Relaxed structures from a DFT study of CHCCCH adsorbed on Si-terminated IrSi(011) (axes b < a < c)

They can include metastable forms and reference structures, such as a clean host or a free molecule. Learned potentials proposed many of the starting structures, and made any amorphous part.

A slab (C4H2Ir48Si48), relaxed in rev-vdW-DF2 with the first 48 atoms held:
102
Lattice="13.176 0 0 -5.5698 11.9409 0 0 0 22.5" pbc="T T F"
Si 6.923 2.416 6
Si -0.296 2.818 6
Si 2.237 5.401 6
Si 8.194 5.803 6
Si -2.449 8.386 6
Si 3.507 8.788 6
Si 6.04 11.371 6
Si -1.179 11.774 6
Ir 0.398 0.6 6.788
Ir 4.62 2.107 6.788
Ir 8.888 3.585 6.788
Ir -0.066 5.092 6.788
Ir 4.201 6.571 6.788
Ir 8.423 8.078 6.788
Ir -0.485 9.556 6.788
Ir 3.737 11.063 6.788
Ir 6.696 0.194 7.05
Ir 10.963 1.672 7.05
Ir 2.009 3.179 7.05
Ir 6.277 4.657 7.05
Ir -2.677 6.164 7.05
Ir 1.59 7.643 7.05
Ir 5.812 9.15 7.05
Ir -3.096 10.628 7.05
Si 2.703 0.961 7.837
Si 8.66 1.364 7.837
Si 11.193 3.947 7.837
Si 3.973 4.349 7.837
Si 6.506 6.932 7.837
Si -0.713 7.334 7.837
Si 1.82 9.917 7.837
Si 7.777 10.319 7.837
Si 12.434 0.724 8.916
Si 5.215 1.126 8.916
Si 7.747 3.709 8.916
Si 0.528 4.111 8.916
Si 3.061 6.694 8.916
Si 9.018 7.096 8.916
Si -1.625 9.68 8.916
Si 4.331 10.082 8.916
Ir 10.131 0.415 9.704
Ir 1.222 1.894 9.704
Ir 5.444 3.401 9.704
Ir 9.712 4.879 9.704
Ir 0.758 6.386 9.704
Ir 5.025 7.864 9.704
Ir -3.929 9.371 9.704
Ir 0.339 10.849 9.704
Ir 7.519 1.496 9.908
Ir 2.835 4.486 9.922
Ir 7.115 5.954 9.908
Ir -1.855 7.485 9.902
Ir 2.423 8.938 9.901
Ir 6.637 10.451 9.91
Ir -2.266 11.91 9.904
Ir -1.365 3.001 9.957
Si 3.526 2.247 10.698
Si 9.494 2.647 10.726
Si -1.188 5.302 10.696
Si 4.828 5.629 10.707
Si 7.316 8.234 10.733
Si 0.129 8.615 10.741
Si 2.622 11.216 10.727
Si -4.539 11.57 10.742
Si 0.086 1.955 11.841
Si 1.361 5.463 11.845
Si 6.099 2.433 11.886
Si 8.582 5.073 11.888
Si 3.878 8.062 11.871
Si -3.259 8.406 11.889
Si -0.82 11.029 11.892
Si 5.221 11.373 11.883
Ir 10.922 1.756 12.543
Ir 2.05 3.216 12.49
Ir 6.253 4.771 12.548
Ir 1.571 7.767 12.54
Ir 6.801 0.223 12.551
Ir -2.509 6.173 12.556
Ir 5.936 9.164 12.578
Ir -3.116 10.743 12.601
Ir -0.528 4.13 12.679
Ir 3.635 5.796 12.724
Ir 4.11 1.282 12.751
Ir 8.344 2.831 12.777
Ir 7.976 7.249 12.775
Ir -1.032 8.768 12.792
Ir 3.267 10.238 12.778
Ir 7.459 11.738 12.759
Si 9.056 0.575 13.399
Si 4.352 3.554 13.36
Si 10.333 3.981 13.425
Si 5.613 6.949 13.389
Si 8.197 9.522 13.433
Si 0.937 9.938 13.417
Si -0.332 6.571 13.634
Si 1.841 0.96 13.668
C 1.241 3.201 14.477
C 0.445 4.391 14.521
C 1.324 2.004 15.12
C 0.347 5.616 15.087
H 0.841 5.935 16.01
H 0.871 1.781 16.091

A slab (C4H2Ir48Si48), relaxed in rev-vdW-DF2 with the first 48 atoms held:
102
Lattice="13.176 0 0 -5.5698 11.9409 0 0 0 22.5" pbc="T T F"
Si 6.923 2.416 6
Si -0.296 2.818 6
Si 2.237 5.401 6
Si 8.194 5.803 6
Si -2.449 8.386 6
Si 3.507 8.788 6
Si 6.04 11.371 6
Si -1.179 11.774 6
Ir 0.398 0.6 6.788
Ir 4.62 2.107 6.788
Ir 8.888 3.585 6.788
Ir -0.066 5.092 6.788
Ir 4.201 6.571 6.788
Ir 8.423 8.078 6.788
Ir -0.485 9.556 6.788
Ir 3.737 11.063 6.788
Ir 6.696 0.194 7.05
Ir 10.963 1.672 7.05
Ir 2.009 3.179 7.05
Ir 6.277 4.657 7.05
Ir -2.677 6.164 7.05
Ir 1.59 7.643 7.05
Ir 5.812 9.15 7.05
Ir -3.096 10.628 7.05
Si 2.703 0.961 7.837
Si 8.66 1.364 7.837
Si 11.193 3.947 7.837
Si 3.973 4.349 7.837
Si 6.506 6.932 7.837
Si -0.713 7.334 7.837
Si 1.82 9.917 7.837
Si 7.777 10.319 7.837
Si 12.434 0.724 8.916
Si 5.215 1.126 8.916
Si 7.747 3.709 8.916
Si 0.528 4.111 8.916
Si 3.061 6.694 8.916
Si 9.018 7.096 8.916
Si -1.625 9.68 8.916
Si 4.331 10.082 8.916
Ir 10.131 0.415 9.704
Ir 1.222 1.894 9.704
Ir 5.444 3.401 9.704
Ir 9.712 4.879 9.704
Ir 0.758 6.386 9.704
Ir 5.025 7.864 9.704
Ir -3.929 9.371 9.704
Ir 0.339 10.849 9.704
Ir 7.524 1.496 9.91
Ir 2.83 4.477 9.896
Ir 7.103 5.947 9.909
Ir -1.852 7.478 9.907
Ir 2.423 8.937 9.907
Ir 6.637 10.454 9.916
Ir -2.26 11.921 9.905
Ir -1.371 3.016 9.971
Si 3.562 2.25 10.706
Si 9.495 2.646 10.746
Si -1.177 5.29 10.736
Si 7.311 8.225 10.714
Si 0.138 8.618 10.734
Si 2.626 11.218 10.725
Si -4.557 11.593 10.717
Si 4.8 5.624 10.769
Si 0.034 2.022 11.836
Si 1.378 5.499 11.803
Si 6.119 2.465 11.87
Si 8.582 5.066 11.877
Si 3.852 8 11.88
Si -3.271 8.386 11.869
Si -0.798 11.064 11.877
Si 5.219 11.393 11.883
Ir 2.048 3.162 12.461
Ir 5.903 9.138 12.541
Ir -3.112 10.739 12.53
Ir 6.815 0.247 12.564
Ir 10.938 1.792 12.599
Ir 6.254 4.78 12.584
Ir -2.513 6.179 12.568
Ir 1.561 7.801 12.567
Ir 4.18 1.335 12.793
Ir 8.354 2.845 12.804
Ir -0.442 4.21 12.806
Ir 7.964 7.248 12.761
Ir -1.053 8.814 12.763
Ir 3.278 10.244 12.767
Ir 7.46 11.755 12.779
Ir 3.604 5.754 12.855
Si 9.067 0.576 13.409
Si 1.869 0.958 13.38
Si 10.352 3.995 13.45
Si 5.622 6.932 13.442
Si 8.178 9.517 13.388
Si 0.935 9.967 13.419
Si -0.402 6.677 13.636
Si 4.542 3.524 13.672
C 2.071 4.183 14.242
C 0.764 4.767 14.434
C 3.325 4.385 14.823
C 0.41 5.909 15.098
H 3.483 4.945 15.752
H 0.959 6.333 15.946

A slab (C4H2Ir48Si48), relaxed in rev-vdW-DF2 with the first 48 atoms held:
102
Lattice="13.176 0 0 -5.5698 11.9409 0 0 0 22.5" pbc="T T F"
Si 6.923 2.416 6
Si -0.296 2.818 6
Si 2.237 5.401 6
Si 8.194 5.803 6
Si -2.449 8.386 6
Si 3.507 8.788 6
Si 6.04 11.371 6
Si -1.179 11.774 6
Ir 0.398 0.6 6.788
Ir 4.62 2.107 6.788
Ir 8.888 3.585 6.788
Ir -0.066 5.092 6.788
Ir 4.201 6.571 6.788
Ir 8.423 8.078 6.788
Ir -0.485 9.556 6.788
Ir 3.737 11.063 6.788
Ir 6.696 0.194 7.05
Ir 10.963 1.672 7.05
Ir 2.009 3.179 7.05
Ir 6.277 4.657 7.05
Ir -2.677 6.164 7.05
Ir 1.59 7.643 7.05
Ir 5.812 9.15 7.05
Ir -3.096 10.628 7.05
Si 2.703 0.961 7.837
Si 8.66 1.364 7.837
Si 11.193 3.947 7.837
Si 3.973 4.349 7.837
Si 6.506 6.932 7.837
Si -0.713 7.334 7.837
Si 1.82 9.917 7.837
Si 7.777 10.319 7.837
Si 12.434 0.724 8.916
Si 5.215 1.126 8.916
Si 7.747 3.709 8.916
Si 0.528 4.111 8.916
Si 3.061 6.694 8.916
Si 9.018 7.096 8.916
Si -1.625 9.68 8.916
Si 4.331 10.082 8.916
Ir 10.131 0.415 9.704
Ir 1.222 1.894 9.704
Ir 5.444 3.401 9.704
Ir 9.712 4.879 9.704
Ir 0.758 6.386 9.704
Ir 5.025 7.864 9.704
Ir -3.929 9.371 9.704
Ir 0.339 10.849 9.704
Ir -1.375 2.973 9.913
Ir 2.838 4.498 9.91
Ir 7.112 5.962 9.905
Ir -1.849 7.475 9.912
Ir 2.426 8.943 9.912
Ir 6.646 10.46 9.917
Ir 3.332 0.026 9.969
Ir 7.52 1.502 9.967
Si 3.527 2.298 10.739
Si 9.522 2.651 10.735
Si -1.175 5.257 10.737
Si 4.826 5.633 10.735
Si 7.312 8.239 10.739
Si 0.148 8.599 10.733
Si 2.635 11.228 10.721
Si -4.548 11.599 10.752
Si -0.77 10.993 11.832
Si 0.109 2.118 11.88
Si 6.081 2.512 11.879
Si 8.58 5.114 11.88
Si 1.434 5.447 11.875
Si 3.896 8.103 11.885
Si -3.266 8.446 11.88
Si 5.247 11.438 11.876
Ir 2.213 3.212 12.547
Ir 6.835 0.296 12.641
Ir 10.977 1.834 12.587
Ir 6.264 4.816 12.56
Ir -2.532 6.232 12.586
Ir 1.585 7.79 12.6
Ir 5.948 9.228 12.581
Ir -3.108 10.761 12.601
Ir 8.357 2.863 12.767
Ir -0.491 4.295 12.784
Ir 3.654 5.854 12.768
Ir 7.974 7.291 12.797
Ir -1.025 8.806 12.751
Ir 3.272 10.279 12.752
Ir 7.479 11.825 12.806
Ir 4.191 1.186 12.905
Si 9.124 0.614 13.406
Si 1.836 1.052 13.446
Si 10.326 4.022 13.402
Si -0.279 6.574 13.422
Si 5.64 6.998 13.412
Si 8.2 9.571 13.418
Si 0.942 9.928 13.552
Si 4.318 3.742 13.663
C 5.394 0.485 14.468
C 0.721 11.391 14.716
C 4.981 1.743 14.798
C 4.883 2.998 15.256
H 1.42 11.537 15.55
H 5.332 3.395 16.169

A slab (C4H2Ir48Si48), relaxed in rev-vdW-DF2 with the first 48 atoms held:
102
Lattice="13.176 0 0 -5.5698 11.9409 0 0 0 22.5" pbc="T T F"
Si 6.923 2.416 6
Si -0.296 2.818 6
Si 2.237 5.401 6
Si 8.194 5.803 6
Si -2.449 8.386 6
Si 3.507 8.788 6
Si 6.04 11.371 6
Si -1.179 11.774 6
Ir 0.398 0.6 6.788
Ir 4.62 2.107 6.788
Ir 8.888 3.585 6.788
Ir -0.066 5.092 6.788
Ir 4.201 6.571 6.788
Ir 8.423 8.078 6.788
Ir -0.485 9.556 6.788
Ir 3.737 11.063 6.788
Ir 6.696 0.194 7.05
Ir 10.963 1.672 7.05
Ir 2.009 3.179 7.05
Ir 6.277 4.657 7.05
Ir -2.677 6.164 7.05
Ir 1.59 7.643 7.05
Ir 5.812 9.15 7.05
Ir -3.096 10.628 7.05
Si 2.703 0.961 7.837
Si 8.66 1.364 7.837
Si 11.193 3.947 7.837
Si 3.973 4.349 7.837
Si 6.506 6.932 7.837
Si -0.713 7.334 7.837
Si 1.82 9.917 7.837
Si 7.777 10.319 7.837
Si 12.434 0.724 8.916
Si 5.215 1.126 8.916
Si 7.747 3.709 8.916
Si 0.528 4.111 8.916
Si 3.061 6.694 8.916
Si 9.018 7.096 8.916
Si -1.625 9.68 8.916
Si 4.331 10.082 8.916
Ir 10.131 0.415 9.704
Ir 1.222 1.894 9.704
Ir 5.444 3.401 9.704
Ir 9.712 4.879 9.704
Ir 0.758 6.386 9.704
Ir 5.025 7.864 9.704
Ir -3.929 9.371 9.704
Ir 0.339 10.849 9.704
Ir -1.376 2.973 9.918
Ir 2.838 4.505 9.908
Ir 7.111 5.957 9.904
Ir -1.849 7.474 9.913
Ir 2.427 8.941 9.909
Ir 6.642 10.459 9.914
Ir 3.348 0.038 9.992
Ir 7.514 1.482 9.98
Si 3.51 2.325 10.704
Si 9.52 2.645 10.735
Si -1.173 5.255 10.739
Si 7.309 8.235 10.73
Si 0.149 8.611 10.725
Si 2.61 11.219 10.736
Si -4.549 11.603 10.729
Si 4.827 5.633 10.751
Si 6.111 2.506 11.837
Si 0.087 2.1 11.877
Si 8.586 5.099 11.883
Si 1.443 5.42 11.889
Si 3.882 8.072 11.882
Si -3.257 8.42 11.886
Si -0.698 10.993 11.882
Si 5.213 11.424 11.873
Ir 2.167 3.198 12.54
Ir 10.964 1.805 12.592
Ir 6.287 4.808 12.584
Ir -2.532 6.22 12.583
Ir 1.589 7.749 12.559
Ir 5.918 9.211 12.554
Ir -3.11 10.732 12.554
Ir 4.112 1.194 12.74
Ir -1.002 8.799 12.745
Ir 8.372 2.858 12.768
Ir -0.505 4.283 12.786
Ir 3.675 5.807 12.803
Ir 7.965 7.281 12.785
Ir 3.222 10.279 12.776
Ir 7.458 11.79 12.769
Ir 6.766 0.378 12.9
Si 1.803 1.008 13.427
Si 10.326 4.008 13.412
Si -0.279 6.563 13.42
Si 5.635 6.996 13.418
Si 8.193 9.556 13.397
Si 9.118 0.59 13.45
Si 4.42 3.598 13.527
Si 1.027 9.794 13.711
C 5.582 1.085 14.472
C 4.699 2.148 14.71
C 0.426 11.78 14.834
C 0.508 10.534 15.321
H 4.032 2.025 15.575
H 0.055 10.171 16.246

A slab (C4H2Ir48Si48), relaxed in rev-vdW-DF2 with the first 48 atoms held:
102
Lattice="13.176 0 0 -5.5698 11.9409 0 0 0 22.5" pbc="T T F"
Si 6.923 2.416 6
Si -0.296 2.818 6
Si 2.237 5.401 6
Si 8.194 5.803 6
Si -2.449 8.386 6
Si 3.507 8.788 6
Si 6.04 11.371 6
Si -1.179 11.774 6
Ir 0.398 0.6 6.788
Ir 4.62 2.107 6.788
Ir 8.888 3.585 6.788
Ir -0.066 5.092 6.788
Ir 4.201 6.571 6.788
Ir 8.423 8.078 6.788
Ir -0.485 9.556 6.788
Ir 3.737 11.063 6.788
Ir 6.696 0.194 7.05
Ir 10.963 1.672 7.05
Ir 2.009 3.179 7.05
Ir 6.277 4.657 7.05
Ir -2.677 6.164 7.05
Ir 1.59 7.643 7.05
Ir 5.812 9.15 7.05
Ir -3.096 10.628 7.05
Si 2.703 0.961 7.837
Si 8.66 1.364 7.837
Si 11.193 3.947 7.837
Si 3.973 4.349 7.837
Si 6.506 6.932 7.837
Si -0.713 7.334 7.837
Si 1.82 9.917 7.837
Si 7.777 10.319 7.837
Si 12.434 0.724 8.916
Si 5.215 1.126 8.916
Si 7.747 3.709 8.916
Si 0.528 4.111 8.916
Si 3.061 6.694 8.916
Si 9.018 7.096 8.916
Si -1.625 9.68 8.916
Si 4.331 10.082 8.916
Ir 10.131 0.415 9.704
Ir 1.222 1.894 9.704
Ir 5.444 3.401 9.704
Ir 9.712 4.879 9.704
Ir 0.758 6.386 9.704
Ir 5.025 7.864 9.704
Ir -3.929 9.371 9.704
Ir 0.339 10.849 9.704
Ir 7.525 1.497 9.909
Ir 2.828 4.48 9.898
Ir 7.103 5.951 9.906
Ir -1.852 7.486 9.898
Ir 2.422 8.937 9.918
Ir 6.637 10.457 9.915
Ir -2.262 11.924 9.912
Ir -1.356 3.029 10.009
Si 3.547 2.258 10.708
Si 9.498 2.637 10.744
Si -1.162 5.305 10.718
Si 4.804 5.624 10.748
Si 7.31 8.232 10.71
Si 2.624 11.221 10.718
Si -4.558 11.592 10.724
Si 0.139 8.608 10.752
Si 0.025 2.017 11.847
Si 1.369 5.482 11.829
Si 6.093 2.449 11.862
Si 8.55 5.05 11.858
Si 3.847 8.013 11.883
Si -3.279 8.396 11.864
Si -0.816 11.05 11.88
Si 5.205 11.391 11.884
Ir 6.796 0.232 12.549
Ir 2.032 3.182 12.451
Ir -2.556 6.168 12.484
Ir 5.908 9.152 12.534
Ir 10.91 1.766 12.612
Ir 6.246 4.768 12.559
Ir 1.544 7.764 12.628
Ir -3.123 10.738 12.552
Ir 4.153 1.333 12.786
Ir 8.321 2.819 12.787
Ir -0.553 4.193 12.823
Ir 3.63 5.781 12.825
Ir 7.953 7.241 12.752
Ir -1.064 8.798 12.777
Ir 3.255 10.23 12.755
Ir 7.45 11.758 12.786
Si 9.046 0.559 13.415
Si 1.852 0.963 13.385
Si 10.276 3.994 13.443
Si 5.626 6.937 13.424
Si 8.171 9.51 13.389
Si 0.922 9.962 13.422
Si -0.376 6.628 13.56
Si 4.537 3.525 13.656
C 2.033 4.05 14.336
C 0.772 4.356 14.647
C 3.337 4.431 14.754
C -0.269 5.237 14.835
H -1.059 5.069 15.578
H 3.511 5.014 15.665
